Relaxed structures from a DFT study of the Si vacancy on Si-terminated ThSi2-type LaSi2(112)

They can include metastable forms and reference structures, such as a clean host or a free molecule. Learned potentials proposed many of the starting structures, and made any amorphous part.

A slab (La32Si63), relaxed in r2SCAN with the first 48 atoms held:
95
Lattice="12.3783 -7.5146 0 12.3783 7.5146 0 0 0 24" pbc="T T F"
Si 9.284 -4.755 6.5
Si 15.473 -4.755 6.5
Si 7.736 -0.998 6.5
Si 13.926 -0.998 6.5
Si 20.115 -0.998 6.5
Si 9.284 2.759 6.5
Si 15.473 2.759 6.5
Si 13.926 6.516 6.5
La 6.189 -3.692 6.981
La 12.378 -3.692 6.981
La 18.567 -3.691 6.981
La 4.642 0.066 6.981
La 10.831 0.066 6.981
La 17.02 0.066 6.981
La 23.209 0.066 6.981
La 12.378 3.823 6.981
Si 13.926 -6.385 7.462
Si 9.284 -2.628 7.462
Si 15.473 -2.628 7.462
Si 7.736 1.13 7.462
Si 13.926 1.13 7.462
Si 20.115 1.13 7.462
Si 9.284 4.887 7.462
Si 15.473 4.887 7.462
Si 12.378 -6.03 9.32
Si 4.642 -2.272 9.32
Si 10.831 -2.272 9.32
Si 17.02 -2.272 9.32
Si 6.189 1.485 9.32
Si 12.378 1.485 9.32
Si 18.567 1.485 9.32
Si 10.831 5.242 9.32
La 9.284 -4.966 9.801
La 15.473 -4.966 9.801
La 7.736 -1.209 9.801
La 13.926 -1.209 9.801
La 20.115 -1.209 9.801
La 9.284 2.549 9.801
La 15.473 2.549 9.801
La 13.926 6.306 9.801
Si 12.378 -3.902 10.282
Si 4.642 -0.145 10.282
Si 10.831 -0.145 10.282
Si 17.02 -0.145 10.282
Si 23.209 -0.145 10.282
Si 6.189 3.613 10.282
Si 12.378 3.613 10.282
Si 18.567 3.613 10.282
Si 13.955 -3.568 12.166
Si 7.768 -3.545 12.169
Si 3.048 0.18 12.163
Si 9.254 0.203 12.177
Si 15.447 0.208 12.16
Si 21.637 0.212 12.176
Si 13.949 3.95 12.169
Si 7.765 3.972 12.162
La 12.357 -6.235 12.597
La 4.653 -2.466 12.607
La 10.854 -2.466 12.609
La 17.036 -2.477 12.634
La 6.158 1.3 12.602
La 12.377 1.272 12.611
La 18.561 1.303 12.6
La 10.839 5.043 12.601
Si 9.359 -5.162 13.122
Si 15.538 -5.197 13.11
Si 7.651 -1.402 13.122
Si 20.05 -1.394 13.107
Si 9.361 2.35 13.108
Si 15.553 2.343 13.126
Si 13.838 6.088 13.124
Si 13.896 -1.439 13.165
Si 16.895 -4.745 15.038
Si 18.552 -0.99 15.01
Si 10.802 -4.791 15.065
Si 6.227 -1.028 15.105
Si 12.44 -1.045 15.11
Si 10.787 2.717 15.065
Si 17.006 2.742 15.078
Si 12.389 6.465 15.068
La 13.829 -3.763 15.322
La 15.511 0.137 15.307
La 7.741 3.841 15.302
La 7.757 -3.661 15.363
La 3.074 0.061 15.351
La 9.257 0.076 15.36
La 21.634 0.079 15.356
La 13.937 3.822 15.36
Si 6.165 1.19 15.816
Si 12.39 -6.405 15.922
Si 4.608 -2.607 15.908
Si 10.789 -2.617 15.905
Si 12.42 1.137 15.907
Si 18.632 1.168 15.87
Si 10.77 4.887 15.896

A slab (La32Si63), relaxed in r2SCAN with the first 48 atoms held:
95
Lattice="12.3783 -7.5146 0 12.3783 7.5146 0 0 0 24" pbc="T T F"
Si 9.284 -4.755 6.5
Si 15.473 -4.755 6.5
Si 7.736 -0.998 6.5
Si 13.926 -0.998 6.5
Si 20.115 -0.998 6.5
Si 9.284 2.759 6.5
Si 15.473 2.759 6.5
Si 13.926 6.516 6.5
La 6.189 -3.692 6.981
La 12.378 -3.692 6.981
La 18.567 -3.691 6.981
La 4.642 0.066 6.981
La 10.831 0.066 6.981
La 17.02 0.066 6.981
La 23.209 0.066 6.981
La 12.378 3.823 6.981
Si 13.926 -6.385 7.462
Si 9.284 -2.628 7.462
Si 15.473 -2.628 7.462
Si 7.736 1.13 7.462
Si 13.926 1.13 7.462
Si 20.115 1.13 7.462
Si 9.284 4.887 7.462
Si 15.473 4.887 7.462
Si 12.378 -6.03 9.32
Si 4.642 -2.272 9.32
Si 10.831 -2.272 9.32
Si 17.02 -2.272 9.32
Si 6.189 1.485 9.32
Si 12.378 1.485 9.32
Si 18.567 1.485 9.32
Si 10.831 5.242 9.32
La 9.284 -4.966 9.801
La 15.473 -4.966 9.801
La 7.736 -1.209 9.801
La 13.926 -1.209 9.801
La 20.115 -1.209 9.801
La 9.284 2.549 9.801
La 15.473 2.549 9.801
La 13.926 6.306 9.801
Si 12.378 -3.902 10.282
Si 4.642 -0.145 10.282
Si 10.831 -0.145 10.282
Si 17.02 -0.145 10.282
Si 23.209 -0.145 10.282
Si 6.189 3.613 10.282
Si 12.378 3.613 10.282
Si 18.567 3.613 10.282
Si 7.765 -3.553 12.181
Si 13.968 -3.546 12.154
Si 3.073 0.211 12.171
Si 9.276 0.208 12.208
Si 15.448 0.209 12.172
Si 21.621 0.195 12.175
Si 7.789 3.942 12.192
Si 13.948 3.981 12.177
La 12.362 -6.222 12.593
La 4.655 -2.46 12.603
La 10.864 -2.477 12.615
La 17.034 -2.475 12.6
La 6.172 1.289 12.607
La 12.362 1.31 12.582
La 18.55 1.292 12.599
La 10.841 5.055 12.607
Si 9.359 -5.178 13.119
Si 15.525 -5.161 13.121
Si 7.666 -1.409 13.126
Si 13.865 -1.405 13.143
Si 20.02 -1.422 13.117
Si 15.54 2.359 13.106
Si 13.846 6.121 13.127
Si 9.383 2.353 13.182
Si 16.969 2.739 15.05
Si 10.724 -4.811 15.121
Si 6.241 -1.032 15.084
Si 18.575 -1.039 15.074
Si 4.585 2.734 15.07
Si 12.403 6.505 15.088
Si 10.845 2.732 15.225
La 13.851 -3.627 15.31
La 7.741 -3.693 15.378
La 3.073 0.084 15.362
La 9.323 0.051 15.396
La 15.443 0.112 15.352
La 21.607 0.054 15.358
La 7.75 3.831 15.378
La 13.91 3.853 15.383
Si 10.819 -2.613 15.733
Si 12.435 1.12 15.659
Si 12.423 -6.33 15.851
Si 4.608 -2.614 15.899
Si 16.945 -2.613 15.902
Si 6.224 1.146 15.893
Si 18.557 1.133 15.897
Si 10.757 4.963 15.867

A slab (La32Si63), relaxed in r2SCAN with the first 48 atoms held:
95
Lattice="12.3783 -7.5146 0 12.3783 7.5146 0 0 0 24" pbc="T T F"
Si 9.284 -4.755 6.5
Si 15.473 -4.755 6.5
Si 7.736 -0.998 6.5
Si 13.926 -0.998 6.5
Si 20.115 -0.998 6.5
Si 9.284 2.759 6.5
Si 15.473 2.759 6.5
Si 13.926 6.516 6.5
La 6.189 -3.692 6.981
La 12.378 -3.692 6.981
La 18.567 -3.691 6.981
La 4.642 0.066 6.981
La 10.831 0.066 6.981
La 17.02 0.066 6.981
La 23.209 0.066 6.981
La 12.378 3.823 6.981
Si 13.926 -6.385 7.462
Si 9.284 -2.628 7.462
Si 15.473 -2.628 7.462
Si 7.736 1.13 7.462
Si 13.926 1.13 7.462
Si 20.115 1.13 7.462
Si 9.284 4.887 7.462
Si 15.473 4.887 7.462
Si 12.378 -6.03 9.32
Si 4.642 -2.272 9.32
Si 10.831 -2.272 9.32
Si 17.02 -2.272 9.32
Si 6.189 1.485 9.32
Si 12.378 1.485 9.32
Si 18.567 1.485 9.32
Si 10.831 5.242 9.32
La 9.284 -4.966 9.801
La 15.473 -4.966 9.801
La 7.736 -1.209 9.801
La 13.926 -1.209 9.801
La 20.115 -1.209 9.801
La 9.284 2.549 9.801
La 15.473 2.549 9.801
La 13.926 6.306 9.801
Si 12.378 -3.902 10.282
Si 4.642 -0.145 10.282
Si 10.831 -0.145 10.282
Si 17.02 -0.145 10.282
Si 23.209 -0.145 10.282
Si 6.189 3.613 10.282
Si 12.378 3.613 10.282
Si 18.567 3.613 10.282
Si 7.77 -3.532 12.177
Si 13.919 -3.48 12.168
Si 3.074 0.197 12.169
Si 9.237 0.238 12.17
Si 15.438 0.238 12.18
Si 21.625 0.216 12.177
Si 7.758 3.98 12.163
Si 13.944 3.973 12.183
La 12.356 -6.213 12.581
La 10.812 -2.46 12.601
La 17.035 -2.454 12.55
La 4.667 -2.436 12.603
La 6.155 1.308 12.59
La 12.36 1.307 12.608
La 18.563 1.328 12.597
La 10.832 5.06 12.602
Si 15.463 -5.138 13.021
Si 9.342 -5.156 13.118
Si 7.659 -1.384 13.116
Si 20.028 -1.389 13.112
Si 9.359 2.372 13.13
Si 15.57 2.396 13.088
Si 13.839 6.123 13.113
Si 12.361 -0.96 14.933
Si 16.909 -4.748 14.989
Si 10.758 -4.741 15.08
Si 6.222 -0.989 15.088
Si 18.56 -1 15.053
Si 10.783 2.756 15.112
Si 16.96 2.769 15.057
Si 12.396 6.513 15.079
La 13.857 -3.631 15.282
La 3.061 0.109 15.344
La 15.419 0.134 15.29
La 7.712 3.862 15.336
La 7.739 -3.649 15.367
La 9.251 0.105 15.366
La 21.62 0.099 15.355
La 13.92 3.855 15.362
Si 16.873 -2.564 15.783
Si 12.396 -6.329 15.868
Si 4.597 -2.577 15.894
Si 10.766 -2.558 15.882
Si 6.156 1.199 15.868
Si 12.413 1.181 15.869
Si 18.559 1.167 15.896
Si 10.761 4.938 15.905

A slab (La32Si63), relaxed in r2SCAN with the first 48 atoms held:
95
Lattice="12.3783 -7.5146 0 12.3783 7.5146 0 0 0 24" pbc="T T F"
Si 9.284 -4.755 6.5
Si 15.473 -4.755 6.5
Si 7.736 -0.998 6.5
Si 13.926 -0.998 6.5
Si 20.115 -0.998 6.5
Si 9.284 2.759 6.5
Si 15.473 2.759 6.5
Si 13.926 6.516 6.5
La 6.189 -3.692 6.981
La 12.378 -3.692 6.981
La 18.567 -3.691 6.981
La 4.642 0.066 6.981
La 10.831 0.066 6.981
La 17.02 0.066 6.981
La 23.209 0.066 6.981
La 12.378 3.823 6.981
Si 13.926 -6.385 7.462
Si 9.284 -2.628 7.462
Si 15.473 -2.628 7.462
Si 7.736 1.13 7.462
Si 13.926 1.13 7.462
Si 20.115 1.13 7.462
Si 9.284 4.887 7.462
Si 15.473 4.887 7.462
Si 12.378 -6.03 9.32
Si 4.642 -2.272 9.32
Si 10.831 -2.272 9.32
Si 17.02 -2.272 9.32
Si 6.189 1.485 9.32
Si 12.378 1.485 9.32
Si 18.567 1.485 9.32
Si 10.831 5.242 9.32
La 9.284 -4.966 9.801
La 15.473 -4.966 9.801
La 7.736 -1.209 9.801
La 13.926 -1.209 9.801
La 20.115 -1.209 9.801
La 9.284 2.549 9.801
La 15.473 2.549 9.801
La 13.926 6.306 9.801
Si 12.378 -3.902 10.282
Si 4.642 -0.145 10.282
Si 10.831 -0.145 10.282
Si 17.02 -0.145 10.282
Si 23.209 -0.145 10.282
Si 6.189 3.613 10.282
Si 12.378 3.613 10.282
Si 18.567 3.613 10.282
Si 7.754 3.995 12.146
Si 7.758 -3.53 12.172
Si 13.947 -3.465 12.198
Si 3.061 0.178 12.161
Si 9.229 0.245 12.157
Si 15.441 0.224 12.181
Si 21.64 0.247 12.191
Si 13.966 3.978 12.163
La 10.772 -2.473 12.539
La 12.357 -6.205 12.584
La 17.046 -2.458 12.591
La 4.66 -2.439 12.607
La 6.134 1.323 12.586
La 12.372 1.348 12.566
La 18.575 1.337 12.602
La 10.843 5.061 12.609
Si 15.463 -5.158 13.02
Si 7.654 -1.381 13.115
Si 20.066 -1.364 13.096
Si 9.345 2.381 13.121
Si 15.57 2.375 13.108
Si 13.836 6.11 13.118
Si 9.358 -5.129 13.156
Si 12.466 -0.962 14.535
Si 16.836 -4.682 14.936
Si 18.546 -0.953 14.98
Si 10.793 -4.73 15.132
Si 6.225 -0.977 15.103
Si 10.821 2.747 15.073
Si 16.984 2.764 15.075
Si 12.392 6.508 15.082
La 13.791 -3.646 15.294
La 3.074 0.111 15.335
La 15.494 0.14 15.295
La 13.93 3.85 15.343
La 7.732 3.88 15.29
La 7.738 -3.622 15.364
La 9.266 0.129 15.361
La 21.629 0.113 15.36
Si 10.823 -2.426 15.788
Si 6.105 1.251 15.783
Si 12.434 -6.325 15.884
Si 4.609 -2.571 15.9
Si 12.425 1.051 15.856
Si 18.615 1.193 15.866
Si 10.774 4.918 15.927
Si 12.542 -1.135 16.961
